Relaxed structures from a DFT study of an adatom of Au on free-standing monolayer 1T-HfS2

They can include metastable forms and reference structures, such as a clean host or a free molecule. Learned potentials proposed many of the starting structures, and made any amorphous part.

A slab (AuHf36S72, net moment 1 μB), relaxed in r2SCAN+rVV10:
109
Lattice="21.7999 0 0 -10.8999 18.8793 0 0 0 19" pbc="T T F"
S 7.262 4.189 7.647
S 10.904 4.189 7.647
S 5.441 7.343 7.648
S 9.083 7.343 7.629
S 12.726 7.343 7.647
S 7.262 10.497 7.648
S 10.904 10.498 7.647
S 5.431 1.037 7.686
S 9.083 1.038 7.665
S 12.736 1.036 7.687
S 3.628 4.194 7.672
S 14.539 4.193 7.672
S -1.817 7.325 7.729
S 1.796 7.333 7.687
S 16.371 7.333 7.687
S -3.626 10.487 7.685
S -0.007 10.487 7.686
S 3.623 10.495 7.666
S 14.543 10.495 7.665
S -5.449 13.643 7.685
S -1.817 13.636 7.68
S 1.815 13.643 7.686
S 9.083 13.642 7.672
S 5.448 13.659 7.687
S 12.718 13.659 7.687
S -7.282 16.791 7.728
S -3.639 16.777 7.685
S 0.005 16.777 7.685
S 3.649 16.791 7.729
S 1.77 1.024 7.781
S 16.396 1.023 7.781
S -0.046 4.17 7.781
S 18.212 4.17 7.781
S 7.266 16.836 7.781
S 10.899 16.836 7.781
S 19.983 1.05 7.914
Hf 7.271 0.001 9.112
Hf 10.895 0.001 9.112
Hf 5.471 3.149 9.116
Hf 12.695 3.149 9.116
Hf 1.869 3.178 9.115
Hf 9.083 3.151 9.081
Hf 16.297 3.178 9.115
Hf 3.645 6.312 9.116
Hf 7.269 6.296 9.074
Hf 10.897 6.296 9.074
Hf 14.522 6.312 9.116
Hf -5.452 9.445 9.112
Hf -1.817 9.444 9.133
Hf 1.818 9.445 9.113
Hf 5.453 9.439 9.081
Hf 9.083 9.438 9.074
Hf 12.714 9.439 9.081
Hf -7.264 12.583 9.112
Hf -3.633 12.588 9.12
Hf -0.001 12.588 9.121
Hf 3.631 12.584 9.113
Hf 7.256 12.568 9.116
Hf 10.909 12.568 9.116
Hf -5.448 15.732 9.132
Hf -1.817 15.733 9.12
Hf 1.813 15.732 9.133
Hf 9.083 15.672 9.115
Hf 3.654 0.003 9.173
Hf 14.512 0.003 9.174
Hf -3.646 6.311 9.174
Hf 0.012 6.312 9.174
Hf -9.074 15.714 9.173
Hf 5.441 15.715 9.174
Hf -1.816 3.195 9.29
Hf -10.859 18.857 9.29
Hf 7.226 18.856 9.29
S 7.282 2.104 10.542
S 10.884 2.104 10.542
S 9.083 5.249 10.513
S 5.467 5.255 10.539
S 12.7 5.255 10.539
S 3.645 8.402 10.543
S 7.27 8.389 10.513
S 10.896 8.389 10.513
S 14.521 8.402 10.542
S 5.447 11.522 10.543
S 9.083 11.519 10.539
S 12.72 11.522 10.542
S 3.669 2.118 10.572
S 14.497 2.118 10.572
S 1.851 5.266 10.572
S 16.315 5.266 10.572
S -3.641 8.414 10.579
S 0.008 8.414 10.58
S -5.452 11.537 10.556
S -1.817 11.544 10.563
S 1.818 11.537 10.557
S 7.265 14.645 10.572
S 10.901 14.645 10.572
S -7.252 14.667 10.579
S -3.629 14.682 10.562
S -0.005 14.682 10.563
S 3.618 14.667 10.58
S -5.427 17.827 10.579
S -1.817 17.834 10.556
S 1.794 17.827 10.579
S -1.817 5.29 10.669
S -9.045 17.809 10.668
S 5.411 17.809 10.669
S 0.189 2.207 10.762
S 17.977 2.208 10.763
S 9.084 17.613 10.762
Au 19.981 1.051 11.371

A slab (AuHf36S72, charge +1), relaxed in HSE06:
109
Lattice="21.8967 0 0 -10.9484 18.9631 0 0 0 19" pbc="T T F"
S 10.945 10.512 7.65
S 9.123 13.648 7.636
S -5.474 13.719 7.648
S -1.825 13.715 7.648
S 1.823 13.701 7.642
S 5.472 13.658 7.633
S 7.314 16.73 7.583
S 5.46 1.061 7.736
S 9.137 1.06 7.723
S 7.297 4.193 7.728
S 5.466 7.339 7.698
S 9.127 7.34 7.695
S -1.834 7.353 7.745
S 1.818 7.351 7.723
S 12.774 7.355 7.702
S 16.439 7.356 7.733
S -3.645 10.537 7.663
S -0.004 10.528 7.661
S 3.648 10.508 7.651
S 7.297 10.497 7.653
S 14.599 10.532 7.654
S 12.767 13.709 7.655
S -7.311 16.892 7.7
S -3.652 16.881 7.682
S 0.003 16.886 7.679
S 3.657 16.888 7.697
S 10.919 16.906 7.75
S 1.794 1.081 7.797
S 12.815 1.073 7.767
S 3.619 4.194 7.767
S 10.978 4.19 7.751
S 14.647 4.201 7.846
S 16.486 1.149 7.896
S -0.088 4.177 7.922
S 20.032 1.159 7.962
S 18.277 4.152 7.968
Hf 7.271 18.707 8.931
Hf 7.303 0.002 9.146
Hf 7.299 6.308 9.142
Hf -5.472 9.508 9.101
Hf -1.821 9.504 9.118
Hf 1.812 9.473 9.106
Hf 5.469 9.455 9.1
Hf 9.122 9.454 9.102
Hf 12.779 9.475 9.095
Hf -7.288 12.649 9.067
Hf -0.009 12.647 9.073
Hf 3.622 12.596 9.063
Hf 7.282 12.576 9.09
Hf 10.977 12.585 9.083
Hf -3.648 12.653 9.077
Hf 9.153 15.644 9.083
Hf 5.415 15.696 9.092
Hf -9.106 15.799 9.107
Hf -5.47 15.809 9.104
Hf -1.829 15.807 9.101
Hf 1.807 15.797 9.08
Hf 0.038 0.017 9.224
Hf 3.662 0.007 9.188
Hf 10.95 0.002 9.153
Hf 5.477 3.159 9.182
Hf 9.122 3.158 9.167
Hf 12.761 3.167 9.236
Hf 0.002 6.339 9.2
Hf 3.653 6.326 9.169
Hf 10.944 6.318 9.156
Hf -3.648 6.379 9.222
Hf 14.584 6.361 9.178
Hf 3.642 18.953 9.211
Hf 1.835 3.196 9.255
Hf 16.387 3.253 9.396
Hf -1.852 3.22 9.546
S 7.298 8.433 10.547
S 10.951 8.445 10.548
S -5.476 11.619 10.519
S -1.826 11.622 10.525
S 1.821 11.604 10.518
S 5.46 11.576 10.518
S 9.126 11.573 10.517
S 12.782 11.594 10.52
S -7.299 14.74 10.529
S 0.003 14.745 10.52
S 3.637 14.715 10.522
S 7.29 14.696 10.507
S 10.951 14.701 10.528
S -3.649 14.75 10.527
S 5.526 17.821 10.527
S 3.675 2.097 10.638
S 7.307 2.095 10.598
S 10.935 2.088 10.619
S 1.846 5.308 10.648
S 5.484 5.276 10.595
S 9.121 5.271 10.588
S 12.76 5.297 10.62
S -3.655 8.51 10.586
S 0.007 8.497 10.577
S 3.65 8.452 10.558
S 14.591 8.49 10.562
S 9.154 17.733 10.641
S -9.107 17.869 10.609
S -5.462 17.89 10.578
S -1.819 17.894 10.565
S 1.826 17.869 10.583
S 14.567 2.065 10.696
S 16.38 5.42 10.695
S -1.793 5.453 10.738
S 0.076 2.074 10.76
S 18.154 2.781 11.243
Au 19.015 0.693 11.417

A slab (AuHf36S72, charge +1), relaxed in HSE06:
109
Lattice="21.8967 0 0 -10.9484 18.9631 0 0 0 19" pbc="T T F"
S 5.459 1.045 7.609
S 9.122 1.044 7.584
S 12.786 1.044 7.606
S 3.656 4.218 7.583
S 7.294 4.208 7.572
S 10.95 4.208 7.57
S 14.59 4.218 7.581
S -1.825 7.358 7.635
S 1.809 7.367 7.608
S 5.467 7.374 7.571
S 9.122 7.375 7.56
S 12.779 7.375 7.569
S 16.437 7.367 7.605
S -3.643 10.534 7.6
S -0.008 10.534 7.601
S 3.64 10.54 7.584
S 7.295 10.541 7.57
S 10.95 10.541 7.57
S 14.605 10.54 7.583
S -5.473 13.703 7.6
S -1.825 13.696 7.598
S 1.822 13.703 7.6
S 5.472 13.713 7.607
S 9.123 13.687 7.581
S 12.773 13.713 7.606
S -7.314 16.865 7.636
S -3.656 16.851 7.601
S 0.004 16.851 7.6
S 3.663 16.864 7.634
S 1.781 1.029 7.68
S 16.464 1.029 7.676
S -0.043 4.189 7.679
S 18.289 4.189 7.677
S 7.298 16.905 7.677
S 10.947 16.906 7.679
S 20.072 1.054 7.817
Hf 1.895 3.202 8.999
Hf 5.504 3.159 9.034
Hf 9.123 3.163 9.001
Hf 12.743 3.159 9.031
Hf 16.352 3.201 8.997
Hf 3.662 6.348 9.034
Hf 7.304 6.324 8.999
Hf 10.942 6.324 8.997
Hf 14.584 6.347 9.03
Hf -5.473 9.492 9.022
Hf -1.826 9.487 9.042
Hf 1.822 9.492 9.024
Hf 5.475 9.48 9.001
Hf 9.123 9.475 8.998
Hf 12.771 9.48 8.999
Hf -7.29 12.639 9.022
Hf -3.646 12.645 9.032
Hf -0.005 12.645 9.033
Hf 3.639 12.639 9.023
Hf 7.281 12.617 9.031
Hf 10.964 12.616 9.032
Hf 9.123 15.721 8.997
Hf -5.47 15.8 9.043
Hf -1.826 15.798 9.033
Hf 1.819 15.8 9.042
Hf -3.643 18.956 9.024
Hf -0.009 18.956 9.023
Hf 3.672 0.001 9.074
Hf 14.573 0.001 9.071
Hf -3.662 6.342 9.071
Hf 0.011 6.342 9.072
Hf -9.113 15.782 9.072
Hf 5.461 15.782 9.072
Hf -1.826 3.204 9.177
Hf -10.912 18.941 9.178
Hf 7.26 18.941 9.174
S 5.487 5.276 10.446
S 9.123 5.27 10.431
S 12.759 5.276 10.443
S 7.301 8.427 10.431
S 10.946 8.427 10.43
S 9.123 11.573 10.444
S 3.672 2.13 10.471
S 7.312 2.11 10.454
S 10.935 2.11 10.453
S 14.573 2.13 10.468
S -1.826 5.306 10.549
S 1.855 5.277 10.47
S 16.39 5.277 10.468
S -3.658 8.443 10.482
S 0.007 8.444 10.483
S 3.657 8.439 10.454
S 14.588 8.438 10.452
S -5.476 11.588 10.462
S -1.826 11.593 10.47
S 1.825 11.588 10.462
S 5.469 11.576 10.453
S 12.777 11.576 10.452
S -7.291 14.735 10.483
S -3.647 14.747 10.47
S -0.004 14.747 10.47
S 3.639 14.735 10.482
S 7.306 14.717 10.469
S 10.939 14.717 10.469
S -5.458 17.909 10.484
S -1.825 17.911 10.463
S 1.807 17.909 10.482
S 5.441 17.891 10.549
S 0.146 2.194 10.619
S 18.099 2.191 10.617
S 9.12 17.739 10.618
S -9.092 17.891 10.551
Au 20.075 1.052 11.44

A slab (AuHf36S72, net moment 1 μB), relaxed in HSE06:
109
Lattice="21.8967 0 0 -10.9484 18.9631 0 0 0 19" pbc="T T F"
S 5.455 1.046 7.636
S 9.128 1.046 7.616
S 12.799 1.042 7.648
S 3.646 4.217 7.63
S 7.296 4.211 7.608
S 10.956 4.207 7.607
S 14.604 4.209 7.629
S 5.466 7.378 7.618
S 9.123 7.377 7.594
S 12.781 7.372 7.603
S 16.444 7.359 7.636
S -3.639 10.528 7.624
S 0 10.531 7.638
S 3.644 10.542 7.636
S 7.293 10.546 7.621
S 10.948 10.544 7.607
S 14.605 10.538 7.608
S -5.474 13.703 7.619
S -1.818 13.695 7.621
S 1.832 13.703 7.645
S 9.119 13.701 7.637
S 12.768 13.719 7.635
S -3.652 16.855 7.623
S 0.014 16.853 7.636
S 1.774 1.029 7.734
S 16.472 1.025 7.746
S -0.048 4.187 7.739
S 18.295 4.183 7.739
S -1.822 7.352 7.681
S 1.807 7.365 7.651
S 5.475 13.72 7.661
S -7.319 16.869 7.669
S 3.672 16.866 7.695
S 7.298 16.911 7.75
S 10.942 16.912 7.737
S 20.069 1.053 7.874
Hf 9.125 3.164 9.035
Hf 7.302 6.323 9.037
Hf 10.948 6.323 9.03
Hf -5.475 9.484 9.049
Hf 9.125 9.48 9.037
Hf 12.771 9.481 9.029
Hf -7.297 12.64 9.046
Hf -3.648 12.643 9.049
Hf 3.667 0.002 9.115
Hf 7.303 0.001 9.052
Hf 10.946 0.001 9.062
Hf 14.582 0.002 9.135
Hf 1.88 3.193 9.064
Hf 5.495 3.162 9.069
Hf 12.755 3.162 9.073
Hf 16.37 3.192 9.069
Hf -3.658 6.335 9.122
Hf 0.011 6.336 9.128
Hf 3.661 6.339 9.079
Hf 14.589 6.338 9.066
Hf -1.824 9.484 9.076
Hf 1.827 9.485 9.073
Hf 5.478 9.481 9.052
Hf 0 12.643 9.066
Hf 3.649 12.64 9.079
Hf 7.291 12.625 9.087
Hf 10.959 12.625 9.071
Hf 9.124 15.741 9.072
Hf -9.116 15.788 9.116
Hf -5.471 15.802 9.062
Hf -1.824 15.802 9.056
Hf 1.824 15.802 9.089
Hf 5.468 15.788 9.142
Hf -10.913 18.944 9.249
Hf -1.824 3.201 9.252
Hf 7.265 18.944 9.259
S 3.682 2.123 10.517
S 7.314 2.107 10.487
S 10.934 2.111 10.492
S 14.567 2.13 10.527
S 1.856 5.283 10.525
S 5.492 5.274 10.495
S 9.127 5.27 10.467
S 12.76 5.279 10.49
S 16.391 5.289 10.521
S 3.658 8.438 10.504
S 7.307 8.425 10.475
S 10.951 8.427 10.465
S 14.591 8.442 10.483
S -3.659 8.453 10.517
S 0.002 8.451 10.528
S -5.474 11.59 10.483
S -1.83 11.597 10.497
S 1.82 11.59 10.509
S 5.471 11.575 10.509
S 9.131 11.571 10.499
S 12.784 11.575 10.484
S -7.279 14.732 10.51
S -3.646 14.745 10.489
S -0.011 14.747 10.504
S 3.632 14.734 10.54
S 7.304 14.715 10.536
S 10.954 14.713 10.521
S -5.451 17.902 10.511
S -1.827 17.909 10.492
S 1.799 17.907 10.531
S -1.826 5.314 10.62
S -9.08 17.886 10.612
S 5.436 17.891 10.633
S 0.176 2.206 10.704
S 18.073 2.212 10.712
S 9.129 17.71 10.711
Au 20.07 1.057 11.406

A slab (AuHf36S72, net moment 1 μB), relaxed in HSE06:
109
Lattice="21.8967 0 0 -10.9484 18.9631 0 0 0 19" pbc="T T F"
S 9.12 1.056 7.248
S 12.777 1.056 7.248
S -3.651 10.531 7.237
S 0 10.529 7.231
S 3.652 10.531 7.237
S -5.481 13.7 7.248
S -1.827 13.695 7.229
S 1.828 13.695 7.229
S 5.482 13.7 7.248
S -3.658 16.858 7.247
S 0 16.858 7.233
S 3.659 16.858 7.247
S 5.463 1.054 7.283
S 16.435 1.054 7.282
S 0 4.192 7.291
S 3.641 4.199 7.287
S 7.288 4.207 7.265
S 10.949 4.214 7.253
S 14.61 4.207 7.265
S 18.257 4.199 7.287
S -1.822 7.362 7.252
S 1.823 7.362 7.252
S 5.473 7.368 7.252
S 9.124 7.374 7.254
S 12.773 7.374 7.254
S 16.424 7.368 7.252
S 7.303 10.535 7.252
S 10.949 10.549 7.269
S 14.594 10.535 7.252
S 9.132 13.703 7.285
S 12.765 13.703 7.285
S -7.316 16.867 7.285
S 7.317 16.867 7.285
S 1.759 1.012 7.407
S 20.138 1.012 7.407
S 10.949 16.933 7.406
Hf 3.668 0.007 8.731
Hf 10.949 -0.001 8.672
Hf 18.229 0.007 8.731
Hf 1.832 3.167 8.741
Hf 5.477 3.163 8.726
Hf 9.125 3.159 8.686
Hf 12.772 3.159 8.686
Hf 16.42 3.163 8.726
Hf 20.065 3.167 8.741
Hf -3.647 6.324 8.693
Hf 0 6.319 8.698
Hf 3.648 6.324 8.693
Hf 7.3 6.321 8.687
Hf 10.949 6.32 8.688
Hf 14.598 6.321 8.687
Hf -5.474 9.48 8.676
Hf -1.824 9.481 8.669
Hf 1.825 9.481 8.669
Hf 5.475 9.48 8.676
Hf 9.124 9.48 8.688
Hf 12.774 9.48 8.688
Hf -7.292 12.639 8.692
Hf -3.647 12.64 8.666
Hf 0 12.64 8.659
Hf 3.648 12.64 8.666
Hf 7.293 12.639 8.692
Hf 10.949 12.639 8.733
Hf -5.473 15.802 8.693
Hf -1.823 15.8 8.665
Hf 1.824 15.8 8.665
Hf 5.474 15.802 8.693
Hf 9.119 15.785 8.728
Hf 12.779 15.785 8.728
Hf -3.644 18.958 8.69
Hf 3.644 18.958 8.69
Hf 0 0.002 8.977
S 7.313 2.101 10.131
S 10.949 2.101 10.115
S 14.584 2.101 10.131
S -1.83 5.297 10.147
S 1.83 5.297 10.147
S 5.478 5.28 10.133
S 9.125 5.267 10.12
S 12.772 5.267 10.12
S 16.42 5.28 10.133
S -3.646 8.437 10.113
S 0 8.44 10.111
S 3.647 8.437 10.113
S 7.295 8.429 10.118
S 10.949 8.426 10.121
S 14.603 8.429 10.118
S -5.461 11.584 10.111
S -1.821 11.59 10.098
S 1.821 11.59 10.098
S 5.462 11.584 10.111
S 9.112 11.579 10.135
S 12.786 11.579 10.135
S -7.272 14.727 10.141
S -3.637 14.742 10.106
S 0 14.744 10.095
S 3.638 14.742 10.106
S 7.273 14.727 10.141
S -5.44 17.897 10.141
S -1.815 17.9 10.109
S 1.815 17.9 10.109
S 5.441 17.897 10.141
S 3.668 2.114 10.175
S 18.229 2.114 10.175
S 10.949 14.734 10.175
S 0 2.236 10.251
S -8.98 17.829 10.257
S 8.981 17.829 10.257
Au 10.949 18.703 11.771

A slab (AuHf36S72, charge -1), relaxed in r2SCAN+rVV10:
109
Lattice="21.7999 0 0 -10.8999 18.8793 0 0 0 19" pbc="T T F"
S 5.441 1.046 7.117
S 9.094 1.046 7.117
S 3.607 4.18 7.138
S 7.267 4.192 7.11
S 10.927 4.18 7.136
S -1.822 7.328 7.126
S 1.81 7.335 7.115
S 5.448 7.343 7.109
S 9.086 7.344 7.109
S 12.724 7.335 7.114
S 16.358 7.328 7.125
S -3.632 10.485 7.095
S 0.001 10.489 7.099
S 3.637 10.499 7.116
S 7.267 10.52 7.137
S 10.898 10.499 7.116
S 14.533 10.489 7.099
S -5.453 13.638 7.096
S -1.812 13.638 7.096
S 1.826 13.649 7.128
S 12.708 13.649 7.129
S -7.282 16.783 7.129
S -3.633 16.782 7.102
S 0.017 16.783 7.129
S 1.78 1.037 7.192
S 12.754 1.037 7.19
S -0.027 4.169 7.189
S 14.561 4.169 7.187
S 18.168 4.17 7.192
S 5.459 13.673 7.19
S 9.075 13.674 7.191
S 3.656 16.795 7.195
S 10.879 16.795 7.196
S 16.477 0.975 7.449
S 19.857 0.975 7.451
S 7.268 16.929 7.45
Hf 7.267 0.001 8.543
Hf 5.446 3.143 8.548
Hf 9.089 3.144 8.548
Hf 3.629 6.29 8.547
Hf 7.267 6.293 8.541
Hf 10.906 6.29 8.546
Hf -5.45 9.437 8.539
Hf -1.816 9.437 8.54
Hf 1.818 9.439 8.541
Hf 5.45 9.446 8.547
Hf 9.084 9.446 8.547
Hf 12.717 9.439 8.54
Hf -7.269 12.588 8.541
Hf -3.633 12.586 8.527
Hf 0.003 12.587 8.541
Hf -5.452 15.735 8.542
Hf -1.814 15.735 8.542
Hf 1.799 3.136 8.626
Hf 12.736 3.136 8.624
Hf -0.008 6.287 8.572
Hf 14.544 6.286 8.571
Hf 18.167 6.282 8.591
Hf 3.635 12.598 8.573
Hf 7.267 12.607 8.625
Hf 10.9 12.597 8.574
Hf 1.826 15.738 8.595
Hf 12.707 15.739 8.596
Hf -7.277 18.874 8.575
Hf 0.01 18.876 8.574
Hf 16.365 3.137 8.682
Hf 19.971 3.139 8.684
Hf 5.451 15.75 8.685
Hf 9.083 15.749 8.687
Hf 3.647 18.871 8.685
Hf 10.885 18.871 8.688
Hf 18.167 0 9.241
S 3.659 2.095 10.016
S 7.268 2.096 9.984
S 10.876 2.095 10.015
S 5.454 5.247 9.982
S 9.081 5.247 9.982
S 1.827 5.269 10.015
S 12.708 5.268 10.013
S -3.633 8.419 9.989
S 0.001 8.41 9.985
S 3.632 8.392 9.983
S 7.267 8.387 9.982
S 10.903 8.392 9.982
S 14.534 8.41 9.985
S -5.443 11.54 9.97
S -1.822 11.541 9.97
S 1.801 11.527 9.986
S 5.435 11.517 10.015
S 9.099 11.517 10.015
S 12.734 11.527 9.986
S -7.241 14.669 9.992
S -3.632 14.677 9.972
S -0.023 14.67 9.992
S -5.432 17.821 9.988
S -1.833 17.821 9.988
S 0.037 2.121 10.119
S 14.496 2.121 10.116
S -1.804 5.313 10.057
S 16.338 5.313 10.056
S 3.581 14.638 10.058
S 7.266 14.641 10.118
S 10.954 14.639 10.06
S -9.017 17.807 10.06
S 1.752 17.808 10.059
S 18.166 2.367 10.248
S 5.219 17.697 10.25
S 9.315 17.697 10.252
Au 18.168 0.011 11.905

A slab (AuHf36S72, charge -1), relaxed in r2SCAN+rVV10:
109
Lattice="21.7999 0 0 -10.8999 18.8793 0 0 0 19" pbc="T T F"
S 9.085 1.03 7.738
S 7.261 4.181 7.712
S 10.909 4.182 7.713
S 5.436 7.342 7.711
S 9.085 7.342 7.685
S 12.733 7.342 7.714
S 3.619 10.497 7.737
S 7.26 10.501 7.712
S 10.909 10.501 7.713
S 14.55 10.497 7.74
S 5.423 1.026 7.769
S 12.746 1.027 7.771
S 3.612 4.182 7.76
S 14.557 4.182 7.764
S -1.816 7.318 7.825
S 1.785 7.328 7.768
S 16.383 7.328 7.771
S -3.625 10.485 7.767
S -0.007 10.485 7.766
S -5.448 13.643 7.768
S -1.816 13.635 7.761
S 1.817 13.644 7.766
S 5.446 13.67 7.769
S 9.085 13.66 7.762
S 12.723 13.67 7.771
S -7.286 16.793 7.825
S -3.639 16.776 7.767
S 0.008 16.776 7.767
S 3.655 16.794 7.825
S 1.761 1.016 7.898
S 16.407 1.017 7.9
S -0.055 4.162 7.898
S 18.223 4.162 7.9
S 7.268 16.846 7.9
S 10.9 16.846 7.9
S 19.984 1.048 8.006
Hf 9.084 3.15 9.147
Hf 7.264 6.291 9.125
Hf 10.904 6.291 9.126
Hf 5.454 9.437 9.145
Hf 9.084 9.443 9.126
Hf 12.714 9.437 9.148
Hf 7.266 0.009 9.195
Hf 10.902 0.009 9.195
Hf 1.827 3.151 9.249
Hf 5.448 3.15 9.182
Hf 12.721 3.15 9.186
Hf 3.636 6.288 9.182
Hf 14.532 6.288 9.186
Hf -1.816 9.437 9.216
Hf 1.826 9.433 9.193
Hf 16.343 9.433 9.196
Hf -3.635 12.584 9.199
Hf 0.004 12.584 9.198
Hf 3.644 12.582 9.194
Hf 7.273 12.587 9.184
Hf 10.896 12.586 9.185
Hf 14.525 12.582 9.197
Hf -5.451 15.733 9.217
Hf -1.815 15.736 9.199
Hf 1.819 15.733 9.216
Hf 3.642 0.005 9.278
Hf 14.526 0.005 9.279
Hf 16.342 3.151 9.252
Hf 0.009 6.297 9.277
Hf 18.159 6.297 9.278
Hf 5.451 15.723 9.278
Hf 9.084 15.722 9.252
Hf 12.717 15.723 9.279
Hf -1.815 3.173 9.435
Hf -10.875 18.865 9.435
Hf 7.244 18.865 9.436
S 7.286 2.108 10.612
S 10.882 2.107 10.613
S 5.474 5.257 10.607
S 9.084 5.254 10.57
S 12.694 5.257 10.61
S 3.652 8.401 10.611
S 7.276 8.385 10.569
S 10.892 8.386 10.571
S 14.516 8.401 10.614
S -5.451 11.536 10.633
S -1.815 11.546 10.642
S 1.82 11.535 10.631
S 5.45 11.516 10.612
S 9.084 11.51 10.609
S 12.718 11.516 10.614
S -3.624 14.679 10.643
S -0.007 14.678 10.642
S -1.816 17.833 10.632
S 3.696 2.11 10.67
S 14.473 2.109 10.673
S 1.859 5.291 10.67
S 16.311 5.291 10.673
S -3.641 8.423 10.667
S 0.011 8.423 10.666
S 7.247 14.624 10.672
S 10.921 14.625 10.672
S -7.242 14.66 10.668
S 3.611 14.659 10.667
S -5.416 17.822 10.667
S 1.785 17.822 10.667
S -1.815 5.302 10.789
S -9.032 17.802 10.79
S 5.401 17.801 10.79
S 0.266 2.251 10.943
S 17.902 2.25 10.945
S 9.084 17.524 10.944
Au 19.985 1.049 11.315

A slab (AuHf36S72, charge -1, net moment 2 μB), relaxed in r2SCAN+rVV10:
109
Lattice="21.7999 0 0 -10.8999 18.8793 0 0 0 19" pbc="T T F"
S 9.085 7.343 7.641
S 5.432 1.035 7.701
S 9.085 1.038 7.676
S 12.736 1.036 7.698
S 3.626 4.192 7.68
S 7.263 4.189 7.658
S 10.907 4.188 7.654
S 14.544 4.193 7.684
S -1.815 7.324 7.744
S 1.796 7.332 7.702
S 5.443 7.342 7.66
S 12.728 7.343 7.66
S 16.372 7.332 7.703
S -3.625 10.487 7.697
S -0.006 10.487 7.693
S 3.625 10.495 7.676
S 7.264 10.498 7.655
S 10.907 10.498 7.659
S 14.546 10.496 7.674
S -5.447 13.642 7.699
S -1.816 13.634 7.695
S 1.817 13.642 7.698
S 9.086 13.644 7.687
S 5.449 13.657 7.699
S 12.72 13.658 7.703
S -7.281 16.791 7.741
S -3.638 16.777 7.693
S 0.007 16.777 7.696
S 3.65 16.791 7.733
S 1.775 1.024 7.796
S 16.399 1.025 7.795
S -0.042 4.172 7.794
S 18.213 4.171 7.789
S 7.271 16.835 7.793
S 10.901 16.834 7.789
S 19.984 1.047 7.929
Hf 7.273 0.001 9.126
Hf 10.898 0.002 9.125
Hf 5.468 3.15 9.128
Hf 1.866 3.175 9.14
Hf 9.084 3.151 9.094
Hf 12.702 3.15 9.126
Hf 16.304 3.177 9.137
Hf 3.645 6.308 9.129
Hf 7.271 6.296 9.085
Hf 10.901 6.296 9.085
Hf 14.527 6.311 9.129
Hf -5.449 9.444 9.129
Hf -1.815 9.444 9.148
Hf 1.82 9.444 9.128
Hf 5.453 9.438 9.095
Hf 9.086 9.439 9.086
Hf 12.719 9.44 9.096
Hf -7.262 12.585 9.13
Hf -3.631 12.587 9.137
Hf 0.001 12.586 9.135
Hf 3.634 12.584 9.127
Hf 7.261 12.571 9.128
Hf 10.913 12.571 9.13
Hf -5.446 15.731 9.148
Hf -1.816 15.733 9.134
Hf 1.816 15.732 9.145
Hf 9.086 15.677 9.137
Hf 3.657 0.002 9.191
Hf 14.516 0.002 9.185
Hf -3.641 6.312 9.191
Hf 0.013 6.313 9.192
Hf -9.071 15.717 9.19
Hf 5.443 15.717 9.185
Hf -1.813 3.199 9.3
Hf -10.853 18.857 9.302
Hf 7.228 18.857 9.304
S 9.086 5.251 10.525
S 7.274 8.39 10.527
S 10.899 8.39 10.531
S 3.677 2.117 10.592
S 7.285 2.105 10.56
S 10.889 2.105 10.555
S 14.498 2.116 10.592
S 1.855 5.272 10.591
S 5.471 5.256 10.551
S 12.703 5.255 10.551
S 16.318 5.27 10.591
S -3.638 8.415 10.604
S 0.012 8.416 10.6
S 3.649 8.403 10.562
S 14.525 8.403 10.56
S -5.447 11.539 10.572
S -1.813 11.547 10.579
S 1.822 11.539 10.57
S 5.45 11.525 10.556
S 9.086 11.52 10.552
S 12.723 11.524 10.559
S 7.265 14.645 10.593
S 10.906 14.645 10.592
S -7.247 14.668 10.603
S -3.624 14.683 10.58
S -0.002 14.683 10.582
S 3.621 14.667 10.595
S -5.422 17.829 10.596
S -1.813 17.835 10.568
S 1.796 17.829 10.592
S -1.813 5.292 10.685
S -9.039 17.81 10.685
S 5.411 17.809 10.681
S 0.203 2.215 10.796
S 17.974 2.212 10.788
S 9.086 17.61 10.785
Au 19.989 1.055 11.359
